Relaxed structures from a DFT study of an adlayer of atomic Co on Co/Si-terminated CoSi(100)

They can include metastable forms and reference structures, such as a clean host or a free molecule. Learned potentials proposed many of the starting structures, and made any amorphous part.

A slab (Co66Si48, net moment 29.3 μB), relaxed in rev-vdW-DF2 with the first 48 atoms held:
114
Lattice="12.4992 0 0 -3.1248 9.3744 0 0 0 22.5" pbc="T T F"
Co 0 2.219 6
Co 6.25 2.219 6
Co 3.125 5.344 6
Co 9.374 5.344 6
Co 0 8.469 6
Co 6.25 8.469 6
Si 0.983 0 6.055
Si 7.232 0 6.055
Si 4.107 3.125 6.055
Si 10.357 3.125 6.055
Si 0.983 6.25 6.055
Si 7.232 6.25 6.055
Si 4.687 0.58 6.874
Si 10.937 0.58 6.874
Co 2.468 1.562 6.929
Co 8.718 1.562 6.929
Si 1.562 3.704 6.874
Si 7.812 3.704 6.874
Co -0.657 4.687 6.929
Co 5.593 4.687 6.929
Si -1.562 6.829 6.874
Si 4.687 6.829 6.874
Co 2.468 7.812 6.929
Co 8.718 7.812 6.929
Co 4.687 2.468 8.21
Co 10.937 2.468 8.21
Co 1.562 5.593 8.21
Co 7.812 5.593 8.21
Co -1.562 8.718 8.21
Co 4.687 8.718 8.21
Si 0.58 1.562 8.264
Si 6.829 1.562 8.264
Si 3.704 4.687 8.264
Si 9.954 4.687 8.264
Si 0.58 7.812 8.264
Si 6.829 7.812 8.264
Co 5.344 0 9.139
Co 11.594 0 9.139
Si 3.125 0.983 9.084
Si 9.374 0.983 9.084
Co 2.219 3.125 9.139
Co 8.469 3.125 9.139
Si 0 4.107 9.084
Si 6.25 4.107 9.084
Co -0.906 6.25 9.139
Co 5.344 6.25 9.139
Si 3.125 7.232 9.084
Si 9.374 7.232 9.084
Co 0.011 2.213 10.435
Co 6.25 2.207 10.412
Co 3.123 5.335 10.417
Co 9.38 5.354 10.413
Co 0.006 8.468 10.428
Co 6.27 8.477 10.414
Si 0.989 0.004 10.515
Si 4.101 3.101 10.47
Si 10.372 3.131 10.467
Si 0.98 6.244 10.477
Si 7.238 6.273 10.471
Si 4.116 9.369 10.465
Si 10.98 0.538 11.342
Si 4.66 0.556 11.318
Co 8.751 1.531 11.32
Si 1.54 3.68 11.329
Si 7.8 3.69 11.253
Co -0.646 4.696 11.349
Co 5.578 4.667 11.316
Si 4.689 6.824 11.274
Co 2.49 7.797 11.338
Co 8.735 7.807 11.333
Co 2.472 1.565 11.375
Si -1.587 6.838 11.36
Co 4.736 2.441 12.586
Co 10.956 2.469 12.585
Si 9.95 4.769 12.648
Co 1.583 5.565 12.597
Co 7.77 5.553 12.563
Co -1.495 8.727 12.632
Co 4.76 8.718 12.58
Si 6.881 1.526 12.7
Si 3.709 4.606 12.694
Si 0.624 7.753 12.696
Si 0.567 1.59 12.795
Si 6.901 7.791 12.799
Co 8.484 3.111 13.369
Co 5.316 6.227 13.425
Co 5.382 0.008 13.497
Si 9.408 0.975 13.508
Si 6.251 4.119 13.487
Si 3.191 7.262 13.509
Co 2.13 3.193 13.569
Co -0.913 6.249 13.595
Co 8.597 9.071 13.641
Si 0.01 4.071 13.721
Si 3.217 1.167 13.798
Co 9.283 6.169 14.383
Co 10.381 3.922 14.702
Co 0.2 8.473 14.747
Co 1.148 0.877 14.804
Co 6.542 2.369 14.849
Co 3.306 5.376 14.794
Si -2.057 8.012 14.808
Co 11.296 1.66 14.917
Co 4.248 3.144 14.904
Co 1.099 6.212 14.872
Co 7.14 6.799 14.9
Co 7.427 0.183 14.965
Co 7.975 4.421 15.238
Co 6.673 9.083 15.31
Co 4.855 7.314 15.447
Co 8.885 2.1 15.518
Co 5.623 4.986 15.529
Co 2.507 7.978 15.532
Co 4.844 0.889 15.612

A slab (Co66Si48, net moment 30.3 μB), relaxed in rev-vdW-DF2 with the first 48 atoms held:
114
Lattice="12.4992 0 0 -3.1248 9.3744 0 0 0 22.5" pbc="T T F"
Co 0 2.219 6
Co 6.25 2.219 6
Co 3.125 5.344 6
Co 9.374 5.344 6
Co 0 8.469 6
Co 6.25 8.469 6
Si 0.983 0 6.055
Si 7.232 0 6.055
Si 4.107 3.125 6.055
Si 10.357 3.125 6.055
Si 0.983 6.25 6.055
Si 7.232 6.25 6.055
Si 4.687 0.58 6.874
Si 10.937 0.58 6.874
Co 2.468 1.562 6.929
Co 8.718 1.562 6.929
Si 1.562 3.704 6.874
Si 7.812 3.704 6.874
Co -0.657 4.687 6.929
Co 5.593 4.687 6.929
Si -1.562 6.829 6.874
Si 4.687 6.829 6.874
Co 2.468 7.812 6.929
Co 8.718 7.812 6.929
Co 4.687 2.468 8.21
Co 10.937 2.468 8.21
Co 1.562 5.593 8.21
Co 7.812 5.593 8.21
Co -1.562 8.718 8.21
Co 4.687 8.718 8.21
Si 0.58 1.562 8.264
Si 6.829 1.562 8.264
Si 3.704 4.687 8.264
Si 9.954 4.687 8.264
Si 0.58 7.812 8.264
Si 6.829 7.812 8.264
Co 5.344 0 9.139
Co 11.594 0 9.139
Si 3.125 0.983 9.084
Si 9.374 0.983 9.084
Co 2.219 3.125 9.139
Co 8.469 3.125 9.139
Si 0 4.107 9.084
Si 6.25 4.107 9.084
Co -0.906 6.25 9.139
Co 5.344 6.25 9.139
Si 3.125 7.232 9.084
Si 9.374 7.232 9.084
Co 0.008 2.215 10.409
Co 6.256 2.221 10.417
Co 9.36 5.338 10.425
Co 3.145 5.36 10.42
Co -0.002 8.454 10.424
Co 6.252 8.458 10.431
Si 10.363 3.126 10.451
Si 4.116 3.157 10.484
Si 7.227 6.243 10.511
Si 0.996 6.253 10.469
Si -2.14 9.356 10.476
Si 4.117 9.356 10.478
Si 4.679 0.566 11.278
Si 10.926 0.557 11.288
Co 2.485 1.542 11.314
Co 8.728 1.567 11.34
Si 1.57 3.709 11.268
Si 7.771 3.715 11.327
Co -0.644 4.684 11.327
Si -1.594 6.818 11.309
Si 4.683 6.812 11.336
Co 5.594 4.694 11.373
Co 2.484 7.797 11.369
Co 8.725 7.798 11.361
Si 6.853 1.506 12.64
Co 4.73 2.466 12.57
Co 10.984 2.465 12.556
Co 1.624 5.596 12.592
Co -1.566 8.691 12.626
Co 4.693 8.692 12.628
Si 0.613 1.5 12.665
Si 9.96 4.626 12.653
Co 7.814 5.59 12.679
Si 0.601 7.752 12.702
Si 6.866 7.746 12.757
Si 3.759 4.721 12.896
Co 2.205 3.111 13.402
Co 5.284 0.002 13.474
Co 11.557 0 13.494
Si 3.169 1.041 13.502
Si 9.418 1.086 13.517
Si 0.065 4.139 13.491
Co -0.958 6.231 13.491
Co 5.295 6.296 13.548
Co 8.394 3.178 13.564
Si 6.246 4.229 13.748
Si 3.154 7.16 13.694
Si 9.355 7.29 13.723
Co 6.352 2.159 14.694
Co 9.542 5.225 14.743
Co 0.179 2.256 14.772
Co 0.028 8.551 14.768
Co 6.234 8.655 14.761
Co 10.41 2.977 14.906
Co 4.125 3.294 14.87
Co 1.024 6.277 14.905
Co 4.036 9.291 14.948
Co -2.28 9.273 15.063
Co 1.749 4.116 15.431
Co 2.377 1.721 15.521
Co 8.556 1.707 15.542
Co -0.716 4.761 15.517
Co 10.981 0.815 15.632
Co 4.619 0.959 15.6
Co -1.566 7.057 15.611
Co 2.204 8.093 15.629

A slab (Co66Si48, net moment 28.2 μB), relaxed in rev-vdW-DF2 with the first 48 atoms held:
114
Lattice="12.4992 0 0 -3.1248 9.3744 0 0 0 22.5" pbc="T T F"
Co 0 2.219 6
Co 6.25 2.219 6
Co 3.125 5.344 6
Co 9.374 5.344 6
Co 0 8.469 6
Co 6.25 8.469 6
Si 0.983 0 6.055
Si 7.232 0 6.055
Si 4.107 3.125 6.055
Si 10.357 3.125 6.055
Si 0.983 6.25 6.055
Si 7.232 6.25 6.055
Si 4.687 0.58 6.874
Si 10.937 0.58 6.874
Co 2.468 1.562 6.929
Co 8.718 1.562 6.929
Si 1.562 3.704 6.874
Si 7.812 3.704 6.874
Co -0.657 4.687 6.929
Co 5.593 4.687 6.929
Si -1.562 6.829 6.874
Si 4.687 6.829 6.874
Co 2.468 7.812 6.929
Co 8.718 7.812 6.929
Co 4.687 2.468 8.21
Co 10.937 2.468 8.21
Co 1.562 5.593 8.21
Co 7.812 5.593 8.21
Co -1.562 8.718 8.21
Co 4.687 8.718 8.21
Si 0.58 1.562 8.264
Si 6.829 1.562 8.264
Si 3.704 4.687 8.264
Si 9.954 4.687 8.264
Si 0.58 7.812 8.264
Si 6.829 7.812 8.264
Co 5.344 0 9.139
Co 11.594 0 9.139
Si 3.125 0.983 9.084
Si 9.374 0.983 9.084
Co 2.219 3.125 9.139
Co 8.469 3.125 9.139
Si 0 4.107 9.084
Si 6.25 4.107 9.084
Co -0.906 6.25 9.139
Co 5.344 6.25 9.139
Si 3.125 7.232 9.084
Si 9.374 7.232 9.084
Co 0.003 2.192 10.412
Co 6.257 2.225 10.417
Co 9.379 5.344 10.414
Co 3.139 5.358 10.431
Co 0.028 8.476 10.416
Co 6.273 8.463 10.425
Si 10.358 3.1 10.468
Si 4.111 3.154 10.489
Si 0.992 6.257 10.451
Si 7.233 6.256 10.484
Si -2.139 9.359 10.474
Si 4.129 9.351 10.484
Si 4.739 0.567 11.319
Co 2.499 1.548 11.309
Co 8.733 1.537 11.284
Si 1.547 3.658 11.268
Si 7.818 3.673 11.287
Co -0.675 4.682 11.297
Co 2.506 7.813 11.32
Co 8.757 7.805 11.304
Si 10.898 0.518 11.405
Co 5.556 4.709 11.389
Si -1.595 6.811 11.367
Si 4.657 6.83 11.378
Co 1.518 5.499 12.527
Co 10.946 2.438 12.571
Co 4.728 2.486 12.591
Co 7.834 5.539 12.573
Si 0.659 7.777 12.625
Co -1.475 8.719 12.573
Co 4.796 8.708 12.601
Si 0.572 1.473 12.687
Si 6.893 1.52 12.699
Si 9.981 4.711 12.69
Si 7.008 7.765 12.745
Si 3.645 4.794 12.924
Si 3.247 0.984 13.442
Co 2.104 3.015 13.446
Co 8.493 3.022 13.435
Si -0.068 4.123 13.476
Si 6.309 4.123 13.497
Co 5.408 0.043 13.646
Co -0.822 6.263 13.553
Co 5.365 6.316 13.594
Co 8.581 9.302 13.704
Co 1.941 6.977 14.369
Si 10.088 1.482 14.514
Co 9.433 5.799 14.613
Si -2.252 7.866 14.598
Co 7.846 0.892 14.703
Si 3.932 8.078 14.658
Co 0.119 8.386 14.734
Co 6.35 8.582 14.7
Co 1.501 0.676 14.809
Co -0.132 2.308 14.756
Co 6.054 2.333 14.839
Co 10.468 3.773 14.775
Co 3.945 3.469 14.922
Co 7.344 6.372 14.915
Co 1.566 4.707 15.02
Co 3.692 5.743 15.232
Co 4.029 1.169 15.547
Co 8.034 3.91 15.452
Co 5.852 4.719 15.637
Co 2.062 2.62 15.912
Co 5.412 7.012 16.109

A slab (Co66Si48, net moment 29.3 μB), relaxed in rev-vdW-DF2 with the first 48 atoms held:
114
Lattice="12.4992 0 0 -3.1248 9.3744 0 0 0 22.5" pbc="T T F"
Co 0 2.219 6
Co 6.25 2.219 6
Co 3.125 5.344 6
Co 9.374 5.344 6
Co 0 8.469 6
Co 6.25 8.469 6
Si 0.983 0 6.055
Si 7.232 0 6.055
Si 4.107 3.125 6.055
Si 10.357 3.125 6.055
Si 0.983 6.25 6.055
Si 7.232 6.25 6.055
Si 4.687 0.58 6.874
Si 10.937 0.58 6.874
Co 2.468 1.562 6.929
Co 8.718 1.562 6.929
Si 1.562 3.704 6.874
Si 7.812 3.704 6.874
Co -0.657 4.687 6.929
Co 5.593 4.687 6.929
Si -1.562 6.829 6.874
Si 4.687 6.829 6.874
Co 2.468 7.812 6.929
Co 8.718 7.812 6.929
Co 4.687 2.468 8.21
Co 10.937 2.468 8.21
Co 1.562 5.593 8.21
Co 7.812 5.593 8.21
Co -1.562 8.718 8.21
Co 4.687 8.718 8.21
Si 0.58 1.562 8.264
Si 6.829 1.562 8.264
Si 3.704 4.687 8.264
Si 9.954 4.687 8.264
Si 0.58 7.812 8.264
Si 6.829 7.812 8.264
Co 5.344 0 9.139
Co 11.594 0 9.139
Si 3.125 0.983 9.084
Si 9.374 0.983 9.084
Co 2.219 3.125 9.139
Co 8.469 3.125 9.139
Si 0 4.107 9.084
Si 6.25 4.107 9.084
Co -0.906 6.25 9.139
Co 5.344 6.25 9.139
Si 3.125 7.232 9.084
Si 9.374 7.232 9.084
Co 0.011 2.213 10.435
Co 6.25 2.207 10.411
Co 3.123 5.335 10.417
Co 9.38 5.354 10.413
Co 0.005 8.468 10.428
Co 6.27 8.477 10.414
Si 0.989 0.004 10.515
Si 4.101 3.101 10.47
Si 10.372 3.131 10.468
Si 0.98 6.243 10.476
Si 7.238 6.273 10.47
Si 4.116 9.369 10.465
Si 10.98 0.538 11.342
Si 4.659 0.556 11.318
Co 8.751 1.531 11.32
Si 1.54 3.68 11.329
Si 7.8 3.69 11.253
Co -0.646 4.696 11.349
Co 5.577 4.667 11.316
Si 4.689 6.824 11.274
Co 2.491 7.797 11.338
Co 8.736 7.806 11.334
Co 2.472 1.565 11.375
Si -1.586 6.839 11.36
Co 4.736 2.441 12.585
Co 10.957 2.469 12.584
Si 9.949 4.771 12.647
Co 1.583 5.565 12.597
Co 7.768 5.552 12.563
Co -1.495 8.728 12.633
Co 4.76 8.719 12.58
Si 6.881 1.527 12.702
Si 3.708 4.606 12.693
Si 0.624 7.753 12.696
Si 0.567 1.591 12.796
Si 6.9 7.791 12.797
Co 8.485 3.111 13.368
Co 5.315 6.227 13.425
Co 5.382 0.007 13.497
Si 9.41 0.974 13.507
Si 6.249 4.118 13.487
Si 3.19 7.261 13.509
Co 2.132 3.193 13.568
Co -0.913 6.25 13.595
Co 8.595 9.073 13.64
Si 0.012 4.072 13.723
Si 3.218 1.168 13.8
Co 9.282 6.176 14.379
Co 10.381 3.927 14.7
Co 0.203 8.473 14.747
Co 1.149 0.877 14.805
Co 3.307 5.375 14.795
Si -2.054 8.013 14.81
Co 11.297 1.664 14.917
Co 6.546 2.371 14.854
Co 4.249 3.142 14.905
Co 1.1 6.213 14.871
Co 7.138 6.795 14.899
Co 7.425 0.183 14.966
Co 7.978 4.425 15.234
Co 6.669 9.081 15.306
Co 4.855 7.311 15.45
Co 8.888 2.102 15.517
Co 5.625 4.986 15.53
Co 2.509 7.978 15.534
Co 4.848 0.889 15.614

A slab (Co69Si48, net moment 35.4 μB), relaxed in rev-vdW-DF2 with the first 48 atoms held:
117
Lattice="12.4992 0 0 -3.1248 9.3744 0 0 0 22.5" pbc="T T F"
Co 0 2.219 6
Co 6.25 2.219 6
Co 3.125 5.344 6
Co 9.374 5.344 6
Co 0 8.469 6
Co 6.25 8.469 6
Si 0.983 0 6.055
Si 7.232 0 6.055
Si 4.107 3.125 6.055
Si 10.357 3.125 6.055
Si 0.983 6.25 6.055
Si 7.232 6.25 6.055
Si 4.687 0.58 6.874
Si 10.937 0.58 6.874
Co 2.468 1.562 6.929
Co 8.718 1.562 6.929
Si 1.562 3.704 6.874
Si 7.812 3.704 6.874
Co -0.657 4.687 6.929
Co 5.593 4.687 6.929
Si -1.562 6.829 6.874
Si 4.687 6.829 6.874
Co 2.468 7.812 6.929
Co 8.718 7.812 6.929
Co 4.687 2.468 8.21
Co 10.937 2.468 8.21
Co 1.562 5.593 8.21
Co 7.812 5.593 8.21
Co -1.562 8.718 8.21
Co 4.687 8.718 8.21
Si 0.58 1.562 8.264
Si 6.829 1.562 8.264
Si 3.704 4.687 8.264
Si 9.954 4.687 8.264
Si 0.58 7.812 8.264
Si 6.829 7.812 8.264
Co 5.344 0 9.139
Co 11.594 0 9.139
Si 3.125 0.983 9.084
Si 9.374 0.983 9.084
Co 2.219 3.125 9.139
Co 8.469 3.125 9.139
Si 0 4.107 9.084
Si 6.25 4.107 9.084
Co -0.906 6.25 9.139
Co 5.344 6.25 9.139
Si 3.125 7.232 9.084
Si 9.374 7.232 9.084
Co 0.004 2.212 10.426
Co 6.249 2.202 10.427
Co 3.137 5.343 10.417
Co 9.37 5.338 10.417
Co -0.001 8.466 10.416
Co 6.266 8.479 10.426
Si 4.112 3.107 10.477
Si 10.364 3.122 10.47
Si 0.989 6.254 10.454
Si 7.241 6.264 10.48
Si -2.142 9.369 10.493
Si 4.122 9.366 10.483
Si 4.664 0.564 11.304
Si 10.949 0.559 11.342
Si 1.553 3.688 11.285
Si 7.798 3.687 11.28
Co -0.649 4.697 11.326
Co 5.593 4.672 11.332
Si -1.628 6.831 11.33
Si 4.704 6.827 11.299
Co 2.499 7.804 11.341
Co 8.721 7.825 11.312
Co 8.732 1.547 11.356
Co 2.479 1.553 11.353
Co 4.692 2.436 12.628
Co 10.952 2.487 12.595
Co 7.809 5.549 12.587
Co 1.608 5.584 12.561
Si 0.601 7.75 12.645
Co -1.529 8.705 12.62
Co 4.761 8.702 12.624
Si 0.616 1.516 12.733
Si 6.852 1.487 12.715
Si 3.734 4.619 12.682
Si 9.97 4.697 12.68
Si 6.978 7.742 12.8
Co 2.167 3.121 13.495
Co 8.406 3.135 13.478
Si 6.276 4.119 13.525
Si 0.017 4.203 13.507
Co 5.316 6.238 13.497
Co -0.964 6.299 13.521
Si 3.18 7.246 13.543
Co 2.144 9.342 13.503
Si 9.442 1.049 13.566
Co 8.507 9.37 13.605
Si 3.155 1.03 13.68
Si 9.855 7.665 14.415
Co 9.401 5.418 14.712
Co 6.264 2.219 14.802
Co -0.033 2.382 14.776
Co 3.261 5.299 14.796
Co 0.044 8.296 14.752
Co 6.309 8.549 14.836
Co 1.281 0.471 14.896
Co 1.013 6.044 14.904
Co 10.24 3.112 15.005
Co 7.246 6.348 14.952
Co 4.037 9.28 14.99
Co 3.953 2.976 15.09
Co -0.874 4.855 15.547
Co 4.605 0.74 15.644
Co 8.499 1.671 15.603
Co 7.805 3.954 15.641
Co 5.526 4.743 15.561
Co 2.314 7.819 15.569
Co 10.84 0.917 15.667
Co 1.563 3.864 15.675
Co 4.701 7.028 15.679

A slab (Co69Si48, net moment 36.3 μB), relaxed in rev-vdW-DF2 with the first 48 atoms held:
117
Lattice="12.4992 0 0 -3.1248 9.3744 0 0 0 22.5" pbc="T T F"
Co 0 2.219 6
Co 6.25 2.219 6
Co 3.125 5.344 6
Co 9.374 5.344 6
Co 0 8.469 6
Co 6.25 8.469 6
Si 0.983 0 6.055
Si 7.232 0 6.055
Si 4.107 3.125 6.055
Si 10.357 3.125 6.055
Si 0.983 6.25 6.055
Si 7.232 6.25 6.055
Si 4.687 0.58 6.874
Si 10.937 0.58 6.874
Co 2.468 1.562 6.929
Co 8.718 1.562 6.929
Si 1.562 3.704 6.874
Si 7.812 3.704 6.874
Co -0.657 4.687 6.929
Co 5.593 4.687 6.929
Si -1.562 6.829 6.874
Si 4.687 6.829 6.874
Co 2.468 7.812 6.929
Co 8.718 7.812 6.929
Co 4.687 2.468 8.21
Co 10.937 2.468 8.21
Co 1.562 5.593 8.21
Co 7.812 5.593 8.21
Co -1.562 8.718 8.21
Co 4.687 8.718 8.21
Si 0.58 1.562 8.264
Si 6.829 1.562 8.264
Si 3.704 4.687 8.264
Si 9.954 4.687 8.264
Si 0.58 7.812 8.264
Si 6.829 7.812 8.264
Co 5.344 0 9.139
Co 11.594 0 9.139
Si 3.125 0.983 9.084
Si 9.374 0.983 9.084
Co 2.219 3.125 9.139
Co 8.469 3.125 9.139
Si 0 4.107 9.084
Si 6.25 4.107 9.084
Co -0.906 6.25 9.139
Co 5.344 6.25 9.139
Si 3.125 7.232 9.084
Si 9.374 7.232 9.084
Co 0.005 2.219 10.422
Co 6.249 2.217 10.427
Co 3.124 5.331 10.427
Co 9.378 5.341 10.423
Co 0.003 8.46 10.412
Co 6.252 8.466 10.427
Si 0.995 0.005 10.466
Si 7.238 -0.001 10.473
Si 4.108 3.117 10.483
Si 10.366 3.131 10.476
Si 0.989 6.231 10.474
Si 7.239 6.251 10.473
Si 4.661 0.569 11.303
Si 10.928 0.578 11.294
Co 2.489 1.56 11.346
Co 8.726 1.56 11.343
Si 1.545 3.694 11.322
Si 7.803 3.702 11.294
Si -1.576 6.822 11.288
Si 4.679 6.818 11.294
Co 2.49 7.796 11.329
Co 8.724 7.816 11.348
Co -0.641 4.68 11.357
Co 5.594 4.677 11.351
Co 4.693 2.435 12.622
Co 10.958 2.467 12.606
Co 1.566 5.58 12.632
Co 7.84 5.597 12.605
Si 0.607 7.758 12.635
Co -1.519 8.725 12.589
Co 4.707 8.71 12.613
Si 0.63 1.524 12.669
Si 6.85 1.507 12.697
Si 3.712 4.612 12.718
Si 9.993 4.644 12.719
Si 6.855 7.763 12.712
Co 11.559 0.041 13.517
Si 9.404 1.027 13.548
Co 8.421 3.135 13.499
Co 2.145 3.153 13.546
Si 6.291 4.146 13.536
Co 5.276 6.239 13.503
Co -0.95 6.263 13.482
Si 3.152 7.248 13.53
Si 9.432 7.315 13.548
Co 2.165 9.361 13.486
Si -0.004 4.17 13.693
Si 3.068 1.052 13.751
Co 0.016 2.13 14.717
Co 0.125 8.342 14.741
Co 6.325 2.245 14.787
Co 3.122 5.332 14.804
Co 9.423 5.417 14.791
Co 6.304 8.482 14.797
Co 4.044 2.942 14.979
Co 10.363 3.223 14.966
Co 7.18 6.203 15.003
Co 4.023 9.327 15.031
Co -2.084 9.371 14.969
Co 0.828 6.061 15.052
Co 4.69 0.731 15.639
Co 8.634 1.694 15.576
Co 5.429 4.713 15.563
Co 2.355 7.763 15.564
Co 8.587 7.971 15.576
Co 10.887 0.823 15.699
Co 7.795 3.946 15.691
Co -1.596 7.04 15.66
Co 4.681 7.001 15.683

A slab (Co69Si48, net moment 35.9 μB), relaxed in rev-vdW-DF2 with the first 48 atoms held:
117
Lattice="12.4992 0 0 -3.1248 9.3744 0 0 0 22.5" pbc="T T F"
Co 0 2.219 6
Co 6.25 2.219 6
Co 3.125 5.344 6
Co 9.374 5.344 6
Co 0 8.469 6
Co 6.25 8.469 6
Si 0.983 0 6.055
Si 7.232 0 6.055
Si 4.107 3.125 6.055
Si 10.357 3.125 6.055
Si 0.983 6.25 6.055
Si 7.232 6.25 6.055
Si 4.687 0.58 6.874
Si 10.937 0.58 6.874
Co 2.468 1.562 6.929
Co 8.718 1.562 6.929
Si 1.562 3.704 6.874
Si 7.812 3.704 6.874
Co -0.657 4.687 6.929
Co 5.593 4.687 6.929
Si -1.562 6.829 6.874
Si 4.687 6.829 6.874
Co 2.468 7.812 6.929
Co 8.718 7.812 6.929
Co 4.687 2.468 8.21
Co 10.937 2.468 8.21
Co 1.562 5.593 8.21
Co 7.812 5.593 8.21
Co -1.562 8.718 8.21
Co 4.687 8.718 8.21
Si 0.58 1.562 8.264
Si 6.829 1.562 8.264
Si 3.704 4.687 8.264
Si 9.954 4.687 8.264
Si 0.58 7.812 8.264
Si 6.829 7.812 8.264
Co 5.344 0 9.139
Co 11.594 0 9.139
Si 3.125 0.983 9.084
Si 9.374 0.983 9.084
Co 2.219 3.125 9.139
Co 8.469 3.125 9.139
Si 0 4.107 9.084
Si 6.25 4.107 9.084
Co -0.906 6.25 9.139
Co 5.344 6.25 9.139
Si 3.125 7.232 9.084
Si 9.374 7.232 9.084
Co 0.015 2.224 10.434
Co 6.25 2.207 10.421
Co 3.128 5.336 10.421
Co 9.377 5.335 10.426
Co 0 8.472 10.42
Co 6.259 8.467 10.42
Si 0.991 0.016 10.479
Si 7.24 -0.001 10.463
Si 4.109 3.112 10.483
Si 10.368 3.122 10.477
Si 0.99 6.247 10.463
Si 7.24 6.243 10.473
Si 4.656 0.579 11.319
Si 10.935 0.579 11.298
Si 1.564 3.695 11.325
Si 7.801 3.691 11.293
Co 5.603 4.668 11.334
Si -1.577 6.827 11.286
Si 4.676 6.81 11.286
Co 2.477 7.817 11.338
Co 8.729 7.809 11.338
Co 2.475 1.571 11.368
Co 8.726 1.555 11.351
Co -0.649 4.684 11.353
Co 4.681 2.445 12.631
Co 10.973 2.468 12.615
Co 1.584 5.606 12.589
Co 7.82 5.575 12.615
Co -1.541 8.718 12.604
Co 4.72 8.695 12.577
Si 6.827 1.485 12.69
Si 3.731 4.626 12.703
Si 9.971 4.631 12.713
Si 0.604 7.779 12.658
Si 6.859 7.751 12.692
Si 0.643 1.529 12.756
Co 11.552 0.005 13.499
Si 9.415 1.005 13.549
Co 8.395 3.102 13.509
Si 6.271 4.098 13.525
Co 5.292 6.234 13.48
Co -0.967 6.279 13.493
Si 3.147 7.267 13.539
Si 9.405 7.276 13.536
Co 5.263 0.032 13.57
Co 2.222 3.163 13.587
Si 0.044 4.183 13.562
Si 3.136 1.097 13.749
Co 0.048 8.415 14.714
Co 6.31 2.16 14.778
Co 0.056 2.295 14.816
Co 3.176 5.368 14.791
Co 9.384 5.37 14.791
Co 6.373 8.456 14.802
Co 4.124 9.215 14.907
Co 0.989 0.094 14.96
Co 10.291 3.051 14.996
Co 0.926 6.175 14.991
Co 7.104 6.149 15.062
Co 5.383 4.618 15.516
Co 8.566 1.607 15.588
Co -0.886 4.809 15.605
Co 2.3 7.928 15.555
Co 8.647 7.898 15.573
Co 10.94 0.799 15.689
Co 7.768 3.873 15.689
Co 1.433 4.022 15.688
Co 4.692 6.997 15.664
Co -1.585 7.07 15.676

A slab (Co72Si48, net moment 41.3 μB), relaxed in rev-vdW-DF2 with the first 48 atoms held:
120
Lattice="12.4992 0 0 -3.1248 9.3744 0 0 0 22.5" pbc="T T F"
Co 0 2.219 6
Co 6.25 2.219 6
Co 3.125 5.344 6
Co 9.374 5.344 6
Co 0 8.469 6
Co 6.25 8.469 6
Si 0.983 0 6.055
Si 7.232 0 6.055
Si 4.107 3.125 6.055
Si 10.357 3.125 6.055
Si 0.983 6.25 6.055
Si 7.232 6.25 6.055
Si 4.687 0.58 6.874
Si 10.937 0.58 6.874
Co 2.468 1.562 6.929
Co 8.718 1.562 6.929
Si 1.562 3.704 6.874
Si 7.812 3.704 6.874
Co -0.657 4.687 6.929
Co 5.593 4.687 6.929
Si -1.562 6.829 6.874
Si 4.687 6.829 6.874
Co 2.468 7.812 6.929
Co 8.718 7.812 6.929
Co 4.687 2.468 8.21
Co 10.937 2.468 8.21
Co 1.562 5.593 8.21
Co 7.812 5.593 8.21
Co -1.562 8.718 8.21
Co 4.687 8.718 8.21
Si 0.58 1.562 8.264
Si 6.829 1.562 8.264
Si 3.704 4.687 8.264
Si 9.954 4.687 8.264
Si 0.58 7.812 8.264
Si 6.829 7.812 8.264
Co 5.344 0 9.139
Co 11.594 0 9.139
Si 3.125 0.983 9.084
Si 9.374 0.983 9.084
Co 2.219 3.125 9.139
Co 8.469 3.125 9.139
Si 0 4.107 9.084
Si 6.25 4.107 9.084
Co -0.906 6.25 9.139
Co 5.344 6.25 9.139
Si 3.125 7.232 9.084
Si 9.374 7.232 9.084
Co 0.003 2.216 10.424
Co 6.253 2.215 10.425
Co 3.128 5.34 10.424
Co 9.377 5.34 10.424
Co 0.003 8.465 10.424
Co 6.253 8.465 10.425
Si 0.989 -0.001 10.474
Si 7.239 -0.001 10.475
Si 4.114 3.124 10.474
Si 10.363 3.124 10.474
Si 0.989 6.249 10.475
Si 7.238 6.249 10.475
Si 4.676 0.573 11.297
Si 10.927 0.574 11.297
Co 2.478 1.557 11.348
Co 8.728 1.557 11.347
Si 1.552 3.698 11.297
Si 7.801 3.698 11.297
Co -0.646 4.682 11.347
Co 5.603 4.682 11.347
Si -1.573 6.823 11.297
Si 4.676 6.823 11.297
Co 2.478 7.807 11.347
Co 8.727 7.807 11.347
Co 4.708 2.465 12.608
Co 10.958 2.465 12.609
Co 1.584 5.59 12.608
Co 7.833 5.589 12.609
Co -1.541 8.715 12.608
Co 4.709 8.714 12.608
Si 0.604 1.514 12.709
Si 6.854 1.514 12.708
Si 3.729 4.638 12.708
Si 9.979 4.639 12.709
Si 0.604 7.763 12.71
Si 6.854 7.764 12.709
Co 5.289 0.006 13.507
Co 11.539 0.005 13.506
Co 2.164 3.131 13.506
Co 8.414 3.13 13.506
Co -0.961 6.255 13.506
Co 5.289 6.255 13.506
Si 3.152 1.024 13.566
Si 9.402 1.024 13.566
Si 0.028 4.149 13.565
Si 6.278 4.149 13.568
Si 3.152 7.274 13.565
Si 9.402 7.273 13.566
Co 0.078 2.232 14.817
Co 6.328 2.229 14.816
Co 3.202 5.356 14.816
Co 9.453 5.355 14.817
Co 0.078 8.481 14.817
Co 6.328 8.481 14.817
Co 4.062 3.055 14.995
Co 10.31 3.056 14.996
Co 0.936 6.181 14.995
Co 7.186 6.18 14.997
Co -2.189 9.306 14.996
Co 4.061 9.305 14.995
Co 2.356 1.613 15.636
Co 8.604 1.612 15.637
Co -0.769 4.737 15.637
Co 5.479 4.738 15.637
Co 2.355 7.861 15.636
Co 8.605 7.862 15.636
Co 4.7 0.778 15.711
Co 10.951 0.778 15.711
Co 1.576 3.903 15.711
Co 7.824 3.903 15.71
Co -1.549 7.028 15.71
Co 4.7 7.028 15.71
